Relaxed structures: amorphous SiO2/HfO2 with an oxide layer of 75% Ho and 25% Dy

Each slab has the added oxide between SiO2 below and HfO2 above. Learned potentials melted, quenched and relaxed it. DFT then relaxed only its middle, for up to 12 steps.

A slab (Dy2Hf24Ho6O108Si24), relaxed in r2SCAN:
164
Lattice="10.5 0 0 0 10.5 0 0 0 29" pbc="T T F"
O 7.79 6.24 5.302
O 10.41 6.859 5.293
O 4.939 6.402 5.354
O 6.233 4.165 5.527
O 9.533 4.225 5.633
O 2.525 7.428 5.677
O 0.733 9.463 5.664
O 2.498 0.951 5.842
O 10.414 1.648 5.949
O 7.831 2.153 5.924
Si 6.339 5.727 5.857
Si 9.263 5.832 5.885
Si 0.988 7.881 6.013
O 5.089 1.95 6.086
Si 1.001 0.464 6.29
Si 6.422 2.822 6.395
Si 9.294 2.764 6.358
Si 3.802 6.824 6.469
Si 3.625 1.691 6.754
O 2.949 3.075 7.241
O 4.55 7.909 7.434
O 3.467 5.588 7.503
O 6.349 5.993 7.464
O 9.305 6.053 7.509
O 0.857 7.606 7.615
O 0.977 0.293 7.896
O 1.061 4.887 7.852
O 7.126 8.416 7.939
O 3.947 0.714 7.987
O 9.174 3.035 7.982
O 6.599 3.22 7.982
Si 2.572 4.368 8.115
Si 0.24 6.236 8.245
Si 5.906 7.375 8.169
O 9.079 9.995 8.628
O 6.504 0.295 8.732
Si 7.905 3.385 8.959
Si 7.565 9.588 8.958
Si 0.002 0.056 9.138
Si 5.022 0.735 9.211
O 2.817 3.898 9.648
O 4.931 2.241 9.829
O 8.152 4.802 9.754
O 0.154 6.509 9.808
O 5.675 7.136 9.758
O 0.598 9.347 10.005
O 10.396 1.328 10.135
O 7.779 2.308 10.168
O 4.646 10.186 10.412
O 7.395 8.959 10.484
Si 3.574 2.772 10.575
O 2.723 1.335 10.742
Si 6.449 7.736 11.053
Si 8.309 5.18 11.333
Si 0.497 6.439 11.382
Si 3.48 0.066 11.486
Si 0.952 9.241 11.544
O 2.581 9.149 11.599
Si 0.031 1.551 11.743
O 1.989 6.044 11.731
O 7.474 6.55 11.685
Si 7.659 2.355 11.786
O 9.806 5.458 11.916
O 3.89 3.382 12.01
O 0.262 7.91 12.121
O 7.731 3.943 12.195
O 0.796 2.797 12.274
O 5.512 7.94 12.34
O 0.6 0.102 12.375
O 9.007 1.573 12.378
O 6.528 1.573 12.534
O 3.725 0.413 13.012
Ho 2.2 4.202 13.134
Dy 3.345 7.479 13.219
Ho 4.925 2.104 13.95
Dy 6.891 7.122 14.089
O 2.57 5.91 14.326
O 8.003 8.865 14.328
Ho 8.19 0.5 14.42
O 5.447 4.171 14.543
Ho 1.901 0.322 14.614
O 2.861 2.796 14.594
O 2.394 8.661 14.721
O 4.983 6.72 15.112
O 10.282 10.248 15.136
O 6.29 1.062 15.228
Si 4.998 5.156 15.704
O 8.16 6.531 15.746
Ho 9.706 8.206 15.709
O 3.627 0.795 15.942
O 1.151 1.665 16.221
O 0.47 6.508 16.333
Ho 2.627 6.99 16.311
O 8.498 1.312 16.456
Hf 2.9 2.783 16.607
O 3.622 4.868 16.553
O 6.032 5.059 16.996
Hf 10.237 0.629 17.176
Hf 6.429 1.337 17.24
O 4.948 2.734 17.489
O 9.172 9.318 17.479
Hf 7.734 5.907 17.554
O 3.837 8.322 17.585
O 1.466 9.638 17.622
O 1.531 3.88 17.7
O 9.01 4.311 17.686
Hf 3.48 10.334 17.651
Hf 0.291 5.462 18.044
O 5.473 10.277 17.954
O 6.974 7.637 18.205
O 2.73 1.563 18.451
O 1.741 6.716 18.643
O 9.301 6.715 18.754
O 7.45 1.756 18.871
O 10.324 1.811 18.893
Hf 5.056 4.452 18.903
O 4.839 6.361 19.14
Hf 5.268 8.295 19.162
Hf 8.697 3.116 19.342
Hf 1.668 8.52 19.344
Hf 8.589 8.553 19.265
Hf 1.605 2.848 19.452
O 6.989 4.444 19.633
O 3.321 4.035 19.81
O 3.418 9.461 19.801
O 0.034 4.276 19.861
O 10.416 9.343 19.871
O 6.916 9.402 19.933
O 1.677 3.018 21.484
O 5.175 3.017 21.484
O 8.676 3.018 21.485
O 1.674 8.268 21.485
O 5.176 8.268 21.487
O 8.676 8.268 21.487
O 1.677 0.293 21.68
O 5.179 0.292 21.68
O 8.676 0.292 21.684
O 1.679 5.543 21.677
O 5.176 5.543 21.68
O 8.677 5.541 21.683
Hf 3.427 4.428 21.969
Hf 6.925 4.429 21.969
Hf 10.428 4.429 21.968
Hf 3.427 9.68 21.969
Hf 6.926 9.679 21.974
Hf 10.427 9.678 21.971
Hf 1.678 1.765 23.067
Hf 5.177 1.763 23.067
Hf 8.677 1.764 23.069
Hf 1.678 7.013 23.067
Hf 5.176 7.013 23.069
Hf 8.678 7.013 23.07
O 3.426 3.057 23.44
O 6.923 3.056 23.439
O 10.427 3.055 23.438
O 3.423 8.307 23.439
O 6.926 8.306 23.445
O 10.427 8.303 23.442
O 3.428 0.617 23.494
O 6.926 0.616 23.498
O 10.427 0.616 23.494
O 3.428 5.866 23.496
O 6.925 5.867 23.494
O 10.43 5.864 23.493

A slab (Dy2Hf24Ho6O108Si24), relaxed in r2SCAN:
164
Lattice="10.5 0 0 0 10.5 0 0 0 29" pbc="T T F"
O 8.519 3.264 5.421
O 7.074 5.351 5.35
O 4.987 6.878 5.51
O 9.658 9.838 5.541
O 0.181 1.954 5.689
O 0.359 4.674 5.702
O 10.15 7.222 5.713
O 5.812 2.971 5.788
O 3.707 4.437 5.825
O 2.232 6.563 5.78
O 7.643 7.976 5.791
Si 7.146 3.866 6.018
Si 6.57 6.749 6
Si 9.993 3.36 6.112
Si 3.713 6.039 6.173
Si 9.18 8.419 6.217
Si 0.029 0.477 6.341
Si 0.732 6.16 6.281
O 3.584 1.677 6.433
Si 4.358 3.107 6.522
O 1.559 10.446 6.549
Si 2.772 0.63 7.391
O 7.267 3.893 7.643
O 6.54 6.491 7.589
O 9.819 3.483 7.724
O 9.779 0.637 7.785
O 3.912 6.239 7.777
O 9.44 8.628 7.836
O 0.684 6.24 7.911
O 3.672 9.899 7.993
O 4.418 3.445 8.092
O 2.139 1.494 8.62
Si 8.556 4.02 8.598
Si 5.299 6.483 8.601
O 8.817 5.601 8.921
Si 9.726 9.904 8.862
Ho 2.759 8.373 9.15
Si 10.284 6.129 9.336
O 0.829 9.761 9.267
O 5.137 7.91 9.404
O 5.419 5.221 9.639
Si 4.534 3.814 9.65
Si 1.68 0.584 9.885
O 8.329 3.27 9.995
O 0.605 5.06 10.19
O 8.915 9.874 10.222
O 5.166 2.47 10.348
O 3.093 4.131 10.266
O 9.955 7.456 10.273
O 2.575 6.756 10.427
O 5.862 10.269 10.498
O 0.667 1.522 10.673
O 2.75 10.182 10.693
O 7.346 7.969 10.82
Si 5.865 8.637 10.755
Si 2.094 5.283 10.892
Si 8.877 8.422 11.042
Si 5.764 1.234 11.221
Si 8.105 3.065 11.602
O 7.236 1.675 11.704
O 4.999 8.291 12.024
Si 0.332 1.833 12.214
O 9.559 2.789 12.291
O 1.91 5.044 12.434
O 7.426 4.218 12.451
O 4.818 0.995 12.59
O 9.218 8.673 12.602
Dy 3.258 9.28 12.675
O 0.012 0.407 12.943
O 1.616 2.227 13.069
O 4.533 3.594 13.222
O 1.76 7.916 13.217
Si 9.498 9.861 13.708
Si 4.744 2.109 13.808
Ho 2.411 4.02 14.149
Dy 6.321 4.609 14.223
O 8.192 0.065 14.27
Si 1.645 7.053 14.537
O 0.377 6.009 14.653
O 3.081 9.996 14.683
O 6.008 2.135 14.842
O 2.977 6.099 14.793
O 7.411 6.49 14.842
O 3.486 1.985 14.878
Ho 1.419 0.956 14.969
O 10.485 9.594 14.971
Hf 9.117 5.843 15.542
O 0.97 2.957 15.702
O 7.88 4.023 15.755
O 4.846 7.861 15.809
O 4.555 4.295 15.914
O 1.706 7.96 15.925
Ho 7.857 1.298 15.975
O 9.204 7.636 16.432
Hf 3.497 9.233 16.459
Hf 3.989 6.12 16.568
Ho 6.963 8.073 16.559
Hf 4.419 2.421 16.721
O 6.885 10.211 16.907
Hf 0.174 8.966 16.975
O 4.455 0.401 17.081
O 1.818 10.341 17.201
O 9.552 0.117 17.274
O 6.037 5.898 17.407
O 9.367 5.193 17.511
O 2.337 5.298 17.496
Ho 0.804 3.723 17.709
O 6.154 2.479 17.759
Hf 7.477 4.039 17.777
O 3.293 7.681 17.926
O 2.905 2.522 17.962
O 8.786 2.573 17.977
O 5.608 8.572 18.507
O 0.49 7.651 18.599
Hf 5.874 0.012 18.669
O 7.852 7.568 18.747
Hf 2.233 0.903 19.045
Hf 9.479 1.001 19.102
Hf 2.271 6.473 19.121
Hf 9.435 6.49 19.125
O 0.647 2.206 19.169
Hf 5.978 6.746 19.24
O 4.019 0.053 19.628
O 7.67 0.105 19.606
O 7.557 5.125 19.558
O 0.624 5.217 19.614
O 4.166 5.682 19.579
O 0.585 10.262 19.619
O 2.363 1.18 21.257
O 5.868 1.177 21.256
O 9.365 1.18 21.26
O 2.362 6.431 21.259
O 5.867 6.427 21.254
O 9.368 6.428 21.254
O 5.866 3.9 21.447
O 5.867 9.149 21.45
O 2.366 3.901 21.453
O 9.367 3.9 21.456
O 2.365 9.153 21.456
O 9.365 9.151 21.45
Hf 0.616 5.016 21.742
Hf 4.116 5.015 21.738
Hf 7.617 5.014 21.736
Hf 0.614 10.267 21.742
Hf 4.117 10.265 21.739
Hf 7.616 10.266 21.741
Hf 2.366 2.429 22.842
Hf 5.866 2.429 22.84
Hf 9.365 2.429 22.846
Hf 2.365 7.679 22.844
Hf 5.866 7.677 22.84
Hf 9.365 7.678 22.84
O 0.615 1.134 23.217
O 4.115 1.132 23.211
O 7.616 1.134 23.216
O 0.613 6.384 23.217
O 4.118 6.381 23.212
O 7.617 6.383 23.21
O 0.616 3.577 23.27
O 4.117 3.574 23.265
O 7.612 3.577 23.267
O 0.613 8.826 23.268
O 4.117 8.824 23.266
O 7.614 8.825 23.267

A slab (Dy2Hf24Ho6O108Si24), relaxed in r2SCAN:
164
Lattice="10.5 0 0 0 10.5 0 0 0 29" pbc="T T F"
O 1.726 0.815 5.162
O 8.563 4.352 5.215
O 8.873 7.211 5.295
O 9.904 9.843 5.283
O 4.494 1.259 5.361
O 7.326 1.817 5.486
O 9.898 2.016 5.52
O 2.766 3.223 5.543
Si 0.227 0.651 5.824
O 5.592 3.574 5.767
O 6.58 5.995 5.824
Si 2.967 1.622 5.854
Si 8.563 2.838 5.901
Si 8.208 5.837 5.871
Si 5.797 2.002 6.028
O 1.761 5.754 6.048
Si 9.53 8.482 6.11
Si 2.728 4.519 6.497
Si 5.654 4.928 6.632
O 0.451 7.987 6.664
O 4.114 5.325 6.758
Si 1.43 6.865 7.199
O 8.553 8.902 7.324
O 0.432 0.506 7.439
O 2.876 1.287 7.448
O 8.64 5.703 7.442
O 8.455 3.114 7.515
O 5.712 1.647 7.599
O 2.737 7.598 7.829
O 2.188 3.916 7.912
O 6.353 4.644 8.079
Si 7.969 4.474 8.289
Si 1.719 0.686 8.423
O 0.811 6.047 8.451
O 6.681 10.021 8.742
Si 8.082 9.222 8.821
Si 6.012 0.99 9.032
O 2.385 9.835 9.05
Si 1.659 4.821 9.145
Si 2.899 8.332 9.281
O 9.196 10.266 9.457
O 1.02 1.223 9.799
O 7.032 1.969 9.767
O 8.268 4.308 9.831
O 8.018 7.971 9.802
O 4.69 0.916 9.947
O 2.981 5.371 9.945
O 4.421 8.307 9.902
O 0.833 4.001 10.254
Si 10.033 0.783 10.395
O 2.023 7.653 10.514
Si 7.914 2.947 10.688
O 9.329 2.157 10.787
Si 2.668 6.315 11.243
Si 7.923 7.661 11.368
O 8.791 6.327 11.524
Si 4.763 8.153 11.511
Ho 3.708 0.952 11.701
O 10.193 0.021 11.828
O 6.34 7.773 11.785
Si 1.031 3.971 11.886
O 7.205 3.336 12.035
O 3.981 6.813 12.034
O 1.758 5.426 12.24
O 4.212 9.438 12.334
O 2.037 2.746 12.359
O 7.527 0.431 12.582
O 10.025 4.184 12.551
O 8.566 8.613 12.569
Si 9.164 5.56 12.916
Si 8.982 10.202 12.875
O 5.082 1.509 13.331
O 7.683 5.57 13.651
Si 6.502 0.775 13.842
Ho 6.368 3.821 13.917
O 10.069 6.397 13.944
O 4.254 4.439 14.076
O 9.425 10.495 14.367
Ho 7.447 7.649 14.505
Dy 2.804 2.744 14.593
O 6.212 9.879 14.639
O 7.257 1.928 14.736
O 0.732 3.084 14.825
O 5.42 7.283 15.117
Ho 9.488 2.009 15.342
Ho 4.239 9.167 15.396
Dy 0.295 5.166 15.524
Hf 4.351 5.626 15.674
O 3.082 0.811 15.897
O 8.977 4.113 15.86
O 2.561 4.437 16.037
O 5.934 4.523 16.068
O 2.986 7.347 16.061
O 8.465 7.286 16.262
Ho 7.571 4.039 17.435
O 9.166 1.93 17.539
O 3.927 9.335 17.569
O 1.072 5.904 17.729
O 1.28 2.373 17.761
O 6.578 9.438 17.827
Hf 2.652 0.679 17.882
O 6.559 2.099 17.872
O 1.436 9.413 17.873
O 9.156 9.526 17.882
Hf 2.422 4.125 17.999
O 3.907 5.58 18.037
Hf 2.59 7.679 17.997
Hf 7.876 7.839 17.993
O 6.874 6.048 18.083
O 3.778 2.709 18.212
Hf 7.88 0.561 18.312
O 9.339 4.201 19.08
Hf 10.383 2.344 19.257
O 9.324 7.461 19.34
Hf 5.163 9.361 19.32
O 4.028 0.553 19.419
Hf 5.303 2.237 19.38
Hf 10.463 5.833 19.432
Hf 5.412 6.032 19.385
Hf 0.033 9.416 19.352
O 4.04 7.657 19.452
O 1.272 0.669 19.748
O 9.243 0.7 19.788
O 6.116 4.113 19.786
O 1.379 4.167 19.823
O 1.312 7.628 19.806
O 6.532 0.558 19.903
O 6.543 7.757 19.881
O 0.107 2.39 21.494
O 5.357 2.39 21.5
O 0.105 5.892 21.495
O 5.355 5.893 21.5
O 0.105 9.39 21.495
O 5.354 9.391 21.501
O 2.636 2.391 21.693
O 7.884 2.392 21.697
O 2.634 5.891 21.694
O 7.882 5.894 21.698
O 2.633 9.392 21.694
O 7.882 9.392 21.698
Hf 1.522 0.642 21.978
Hf 6.771 0.642 21.986
Hf 1.523 4.14 21.979
Hf 6.772 4.142 21.984
Hf 1.521 7.641 21.979
Hf 6.769 7.643 21.987
Hf 4.108 2.39 23.084
Hf 9.36 2.391 23.082
Hf 4.105 5.89 23.084
Hf 9.358 5.892 23.081
Hf 4.105 9.391 23.085
Hf 9.358 9.391 23.082
O 0.153 0.642 23.449
O 0.154 4.139 23.449
O 2.96 0.642 23.507
O 5.402 0.641 23.457
O 8.213 0.642 23.51
O 2.962 4.141 23.508
O 5.402 4.141 23.454
O 8.214 4.144 23.509
O 0.153 7.642 23.452
O 2.96 7.641 23.506
O 5.401 7.641 23.459
O 8.213 7.643 23.511

A slab (Dy2Hf24Ho6O108Si24), relaxed in r2SCAN:
164
Lattice="10.5 0 0 0 10.5 0 0 0 29" pbc="T T F"
O 9.453 1.031 5.242
O 0.976 9.902 5.234
O 2.692 1.472 5.254
O 9.105 8.671 5.441
O 3.424 9.337 5.427
O 3.265 4.152 5.477
O 4.354 6.725 5.5
O 8.498 3.562 5.623
Si 9.963 10.041 5.753
Si 2.359 10.477 5.849
O 0.69 3.065 5.872
O 5.934 4.643 5.912
Si 9.647 2.476 6.037
Si 2.338 2.895 6.004
O 8.193 6.123 5.967
Si 4.397 5.188 6.115
Si 4.208 8.184 6.247
Si 7.524 4.675 6.352
O 5.645 8.907 6.526
Si 8.807 7.499 6.574
O 10.143 7.243 7.437
O 9.979 10.101 7.376
O 2.252 0.192 7.481
O 9.347 2.107 7.6
O 2.799 2.696 7.561
O 3.351 7.867 7.6
O 7.481 0.161 7.727
O 3.961 5.355 7.683
O 7.769 8.031 7.681
Si 6.704 9.219 7.711
O 7.533 4.379 7.938
Si 9.003 0.622 8.157
Si 2.952 1.328 8.426
Si 3.072 6.487 8.436
O 1.5 6.109 8.569
O 4.458 0.77 8.689
Si 0.415 7.333 8.851
O 6.007 9.202 9.17
O 1.211 8.681 9.381
Si 7.185 4.343 9.52
O 9.162 0.507 9.703
O 2.102 0.855 9.798
Si 4.915 10.182 9.828
O 5.959 5.289 9.886
O 3.623 6.5 9.948
O 9.815 7.027 9.999
O 3.642 9.27 10.134
Si 2.112 9.742 10.284
O 7.95 3.472 10.506
Si 4.897 6.085 10.911
O 5.391 0.473 11.15
Si 9.26 0.203 11.255
O 9.899 9.249 11.418
O 5.652 7.358 11.495
Si 9.929 7.624 11.527
O 10.126 1.431 11.827
O 7.819 0.173 11.949
O 1.849 9.599 11.875
O 4.223 5.165 12.03
O 0.679 6.83 12.209
Ho 2.124 4.94 12.289
Si 6.366 0.749 12.41
O 10.438 4.108 12.534
O 8.685 7.28 12.494
O 2.437 2.784 12.636
O 6.331 2.351 12.75
Si 10.041 2.618 12.899
Ho 6.717 8.039 13.088
O 7.692 5.018 13.458
Si 1.969 9.292 13.47
Si 7.206 3.474 13.575
O 6.08 10.204 13.633
O 8.614 2.591 13.749
Si 2.096 1.865 13.868
Ho 9.896 5.91 13.884
O 3.07 8.233 13.96
O 2.489 0.283 14.053
O 0.446 2.019 14.152
O 0.56 9.063 14.237
O 1.656 5.331 14.405
O 5.89 7.195 14.908
O 6.484 3.617 15.024
O 2.668 2.393 15.284
O 9.065 7.372 15.433
O 8.658 10.353 15.494
Ho 7.374 5.766 15.701
Dy 3.834 7.276 15.687
O 4.831 1.271 15.889
Ho 9.28 1.982 15.906
Hf 2.021 4.175 15.933
O 9.333 4.68 15.919
Ho 6.452 10.332 15.865
Hf 10.08 9.051 16.002
O 3.898 4.589 16.344
Dy 2.912 0.322 16.479
Hf 5.325 3.068 16.551
O 4.598 9.117 16.612
O 1.743 8.804 16.817
O 0.272 0.586 16.915
O 7.238 1.781 16.883
O 0.534 3.11 16.859
O 6.308 4.901 17.374
O 1.458 5.51 17.433
O 6.973 9.023 17.657
Hf 10.069 4.688 17.849
O 2.402 1.878 18.041
O 9.934 8.718 18.189
O 5.256 2.075 18.385
O 9.062 2.947 18.364
O 8.681 6.004 18.433
O 3.737 7.173 18.456
Hf 0.332 1.757 18.568
Hf 5.012 8.824 18.58
Hf 1.511 8.903 18.797
O 3.439 10.041 18.809
Hf 7.3 1.87 18.946
O 8.885 0.543 19.101
Hf 6.959 5.515 19.119
Hf 2.574 5.603 19.13
Hf 8.226 9.207 19.16
Hf 3.642 2.076 19.485
O 0.855 3.826 19.508
O 3.708 4.001 19.461
O 6.338 0.009 19.629
O 6.287 7.361 19.618
O 0.977 0.165 19.669
O 6.65 3.657 19.742
O 1.217 7.106 19.659
O 2.366 1.957 21.263
O 7.617 1.956 21.265
O 2.366 5.45 21.261
O 7.615 5.453 21.266
O 2.364 8.956 21.259
O 7.613 8.954 21.264
O 5.088 1.952 21.453
O 10.338 1.959 21.459
O 5.087 5.448 21.458
O 10.336 5.455 21.457
O 5.086 8.95 21.455
O 10.336 8.956 21.459
Hf 0.952 0.207 21.745
Hf 6.203 0.202 21.746
Hf 0.956 3.707 21.747
Hf 6.206 3.701 21.746
Hf 0.951 7.204 21.743
Hf 6.201 7.2 21.747
Hf 3.62 1.95 22.846
Hf 3.617 5.448 22.847
Hf 8.868 5.453 22.85
Hf 3.615 8.95 22.844
Hf 8.865 8.953 22.849
Hf 8.869 1.956 22.85
O 2.322 0.202 23.218
O 7.572 0.204 23.221
O 2.325 3.705 23.222
O 7.574 3.704 23.223
O 2.321 7.205 23.214
O 7.57 7.207 23.221
O 4.764 0.2 23.268
O 10.013 0.206 23.27
O 4.767 3.697 23.272
O 10.017 3.707 23.276
O 4.762 7.198 23.27
O 10.013 7.203 23.272

A slab (Dy2Hf24Ho6O108Si24), relaxed in r2SCAN:
164
Lattice="10.5 0 0 0 10.5 0 0 0 29" pbc="T T F"
O 9.097 1.572 5.106
O 8.231 4.339 5.194
O 7.171 6.848 5.196
O 8.261 9.441 5.251
O 0.413 10.182 5.495
Si 9.341 0.075 5.757
O 3.192 10.084 5.847
Si 8.939 3.014 5.897
O 5.529 4.785 5.866
Si 7.1 5.345 5.876
Si 7.196 8.347 5.883
O 5.653 8.899 5.901
O 5.599 0.946 6.08
O 2.897 3.779 6.319
O 10.487 3.394 6.408
Si 4.717 10.113 6.467
Si 1.708 10.411 6.479
O 1.726 1.472 6.917
O 7.702 2.66 6.921
Si 4.393 4.19 6.924
Si 1.526 3.075 6.982
Si 6.295 1.896 7.218
O 9.164 0.213 7.374
O 7.541 5.536 7.436
O 7.702 8.119 7.413
O 5.116 2.912 7.62
O 1.435 9.415 7.735
O 4.487 10.1 8.076
O 4.138 5.215 8.157
O 6.744 0.899 8.41
Si 7.386 6.855 8.379
O 1.603 3.578 8.516
Si 8.28 0.438 8.695
O 5.848 6.997 8.878
Si 1.548 9.119 9.288
O 9.013 1.714 9.367
Si 5.079 5.656 9.433
O 3.039 8.558 9.411
O 8.544 6.885 9.523
Si 4.267 9.582 9.643
O 0.723 7.816 9.804
O 8.136 9.813 9.845
O 6.219 4.635 10.006
O 1.36 0.018 10.125
Si 1.423 3.657 10.104
O 1.65 5.229 10.417
O 3.879 0.425 10.469
O 2.584 2.616 10.519
O 4.234 6.104 10.711
O 0.059 3.101 10.804
O 4.949 8.656 10.821
Si 2.443 1.039 10.873
Si 9.184 2.237 10.872
Si 1.285 6.716 10.9
Si 8.866 6.926 11.104
O 8.013 3.233 11.32
Si 6.975 4.489 11.486
Si 8.196 9.907 11.485
Si 4.128 7.445 11.629
O 7.828 5.895 11.743
O 10.359 6.458 11.718
O 9.19 0.786 11.777
O 2.438 7.433 11.798
O 8.97 8.438 11.772
O 1.922 1.138 12.401
O 6.936 9.921 12.404
O 6.022 4.339 12.721
O 4.797 7.307 13.077
O 1.368 3.659 13.347
Si 2.303 2.354 13.544
O 3.851 2.767 13.544
Ho 10.18 7.617 13.876
Dy 10.4 0.63 14.008
O 9.244 2.636 14.24
Dy 6.138 8.878 14.205
O 4.427 10.36 14.214
Ho 4.972 5.238 14.339
O 0.948 9.264 14.311
Hf 10.362 4.297 14.579
O 9.087 5.782 14.607
O 8.396 8.435 14.701
O 1.793 1.479 14.816
Hf 5.093 1.641 14.78
O 6.972 1.185 14.96
O 1.058 6.204 15.079
O 6.193 6.692 15.462
Ho 2.648 9.889 15.617
O 5.327 3.557 15.665
O 9.522 0.389 15.958
O 3.543 6.133 16.037
Hf 8.446 2.096 16.093
O 10.257 3.556 16.337
Ho 8.249 6.993 16.323
Si 1.947 6.4 16.43
O 4.553 8.879 16.413
O 4.5 1.197 16.689
O 1.865 7.935 17.049
Hf 5.057 6.985 17.213
O 1.607 0.307 17.271
O 7.65 3.532 17.349
O 1.526 5.256 17.523
Hf 5.549 3.061 17.608
O 6.641 8.376 17.62
O 6.829 1.232 17.708
O 9.294 8.492 17.764
Hf 5.384 10.151 17.838
Hf 10.241 10.317 17.845
O 9.656 1.832 18.016
O 5.707 5.166 17.97
O 9.037 5.67 18.108
Hf 10.31 4.022 18.271
O 3.824 3.108 18.61
O 3.855 7.073 18.834
O 3.763 10.037 18.94
Ho 2.498 1.39 19.008
Hf 7.482 4.944 19.179
Ho 2.919 5.022 19.243
Hf 2.308 8.389 19.166
Hf 8.047 1.741 19.326
Hf 7.855 8.633 19.279
O 1.26 3.349 19.543
O 8.936 10.389 19.456
O 1.095 10.062 19.622
O 6.41 3.146 19.666
O 8.968 3.537 19.709
O 6.89 6.811 19.732
O 6.417 10.072 19.66
O 1.323 6.786 19.754
O 2.409 1.492 21.338
O 7.662 1.499 21.345
O 2.412 4.996 21.339
O 7.662 4.99 21.345
O 2.411 8.494 21.343
O 7.661 8.494 21.344
O 5.134 1.495 21.534
O 10.383 1.493 21.533
O 5.134 4.993 21.537
O 10.384 4.995 21.536
O 5.135 8.493 21.538
O 10.383 8.494 21.537
Hf 0.998 3.244 21.82
Hf 6.251 3.244 21.83
Hf 0.999 6.745 21.825
Hf 6.248 6.743 21.827
Hf 0.999 10.244 21.824
Hf 6.248 10.245 21.825
Hf 3.662 1.492 22.923
Hf 8.914 1.494 22.928
Hf 3.662 4.992 22.926
Hf 8.914 4.993 22.929
Hf 3.663 8.492 22.927
Hf 8.913 8.493 22.927
O 2.368 3.245 23.293
O 7.619 3.247 23.307
O 10.062 3.243 23.349
O 2.368 6.744 23.3
O 7.619 6.745 23.3
O 2.368 10.248 23.298
O 4.809 10.243 23.349
O 7.618 10.247 23.298
O 4.809 3.241 23.352
O 4.81 6.742 23.352
O 10.06 6.744 23.351
O 10.06 10.244 23.351

A slab (Dy2Hf24Ho6O108Si24), relaxed in r2SCAN:
164
Lattice="10.5 0 0 0 10.5 0 0 0 29" pbc="T T F"
O 8.393 4.509 5.072
O 8.244 7.063 5.062
O 7.973 9.884 5.147
O 0.347 5.81 5.283
O 7.394 2.097 5.414
O 5.726 4.216 5.547
O 3.001 4.612 5.576
Si 9.213 5.822 5.598
O 9.852 1.128 5.75
Si 8.248 0.815 5.923
Si 7.237 3.66 5.851
Si 8.273 8.459 5.904
O 0.649 3.451 5.994
Si 1.443 4.853 6.087
O 4.195 2.248 6.183
Si 4.308 3.884 6.27
O 9.821 8.393 6.34
Si 0.405 1.994 6.631
O 1.873 1.411 6.881
O 9.158 5.789 7.225
O 1.326 9.439 7.15
Si 3.43 1.327 7.271
O 7.431 8.527 7.319
O 3.8 10.243 7.375
O 7.784 0.582 7.477
O 7.485 3.846 7.464
O 1.698 5.361 7.617
Si 0.031 8.687 7.743
O 4.382 4.26 7.874
O 3.086 7.684 7.938
O 10.147 2.132 8.026
Si 2.68 9.255 7.998
Si 8.338 4.94 8.322
Si 7.905 9.722 8.357
Si 1.965 6.646 8.556
O 0.535 7.417 8.613
O 3.798 1.893 8.743
O 9.495 9.501 8.687
Si 4.246 3.367 9.206
O 7.353 5.872 9.221
O 9.258 4.1 9.323
Si 10.004 2.706 9.517
O 2.458 9.677 9.553
O 7.133 9.762 9.775
O 3.071 4.128 9.948
O 2.149 6.428 10.146
O 0.904 2.823 10.316
O 9.122 1.671 10.406
O 5.278 2.973 10.446
Si 7.216 6.332 10.769
O 4.392 0.433 10.879
O 8.128 7.687 11.048
Si 3.15 9.881 11
Si 2.12 3.541 11.087
O 10.084 5.782 11.074
O 5.702 6.834 11.147
Si 7.547 9.183 11.25
Si 1.088 6.117 11.368
Si 4.615 1.887 11.518
O 3.793 8.472 11.553
O 7.544 5.195 11.832
Si 9.136 1.2 11.941
O 3.067 2.454 11.903
O 8.605 10.153 12.012
O 1.728 4.723 12.077
O 6.243 9.178 12.247
O 2.16 10.265 12.181
Si 5.168 7.894 12.261
O 1.021 7.208 12.554
O 10.469 1.513 12.801
O 5.435 1.856 12.876
O 8.057 2.026 12.861
Ho 9.308 6.262 13.132
Ho 6.704 3.855 13.228
Ho 2.513 8.297 13.592
O 4.623 7.46 13.701
Ho 2.146 1.375 13.792
O 7.758 7.459 13.894
O 8.615 4.335 14.161
Dy 6.864 0.523 14.313
Hf 9.579 2.634 14.393
O 5.001 4.515 14.452
O 0.93 2.857 14.811
O 2.378 10.048 14.823
O 10.012 6.901 15.122
O 8.762 1.123 15.345
O 2.361 6.955 15.327
O 6.237 2.359 15.4
O 3.44 2.507 15.356
Si 4.845 3.268 15.513
O 6.655 9.361 15.629
Hf 8.085 7.722 15.797
Ho 4.358 6.238 15.961
Hf 0.837 6.357 16.485
O 6.401 6.694 16.539
O 9.327 9.172 16.695
Ho 1.686 2.991 16.909
O 0.08 4.504 16.858
Dy 2.135 9.748 16.917
O 0.784 1 17.003
O 5.128 3.957 16.954
O 4.329 0.448 17.222
O 4.127 8.245 17.294
Hf 9.306 0.612 17.377
O 2.572 5.242 17.468
O 8.911 6.499 17.48
Hf 5.922 9.61 17.525
O 7.15 0.718 17.648
O 1.006 7.954 17.714
Hf 6.715 2.763 17.781
O 8.849 2.575 17.864
O 7.456 8.436 18.265
O 7.444 4.531 18.502
Hf 6.865 6.452 18.525
Hf 9.615 8.072 18.609
O 3.05 2.736 18.705
Hf 9.531 4.445 18.658
Hf 3.962 1.019 19.076
O 9.972 10.118 19.101
O 0.787 3.49 19.236
Hf 3.535 8.085 19.229
O 2.584 9.923 19.162
O 5.575 2.435 19.318
O 5.059 6.55 19.307
Hf 2.532 4.615 19.409
O 10.346 6.177 19.448
O 5.218 9.768 19.538
O 2.336 6.634 19.976
O 7.477 7.036 20.476
O 9.745 8.209 20.718
O 9.223 4.066 20.83
O 4.07 4.572 21.003
O 6.701 1.191 21.112
O 9.408 1.295 21.14
O 6.598 4.638 21.122
O 4.137 8.042 21.127
Hf 10.495 10.102 21.077
O 4.087 1.193 21.163
O 1.316 4.665 21.346
Hf 0.646 6.661 21.328
Hf 5.577 2.919 21.498
Hf 5.683 6.452 21.529
Hf 0.245 2.863 21.605
O 1.387 1.006 21.67
Hf 5.484 10.132 21.841
O 1.409 8.61 21.876
Hf 8.258 7.874 22.2
O 6.283 8.4 22.33
Hf 8.17 4.566 22.524
O 9.562 6.298 22.536
Hf 2.863 4.668 22.648
O 8.998 9.773 22.639
Hf 8.037 1.252 22.677
Hf 2.963 1.388 22.809
Hf 3.103 8.014 22.785
O 4.21 2.989 23.039
O 6.931 3.004 23.007
O 7.132 6.239 23.026
O 4.288 6.28 23.048
O 1.834 6.423 23.09
O 9.406 2.922 23.158
O 1.732 2.998 23.211
O 3.664 9.969 23.234
O 6.421 0.309 23.416
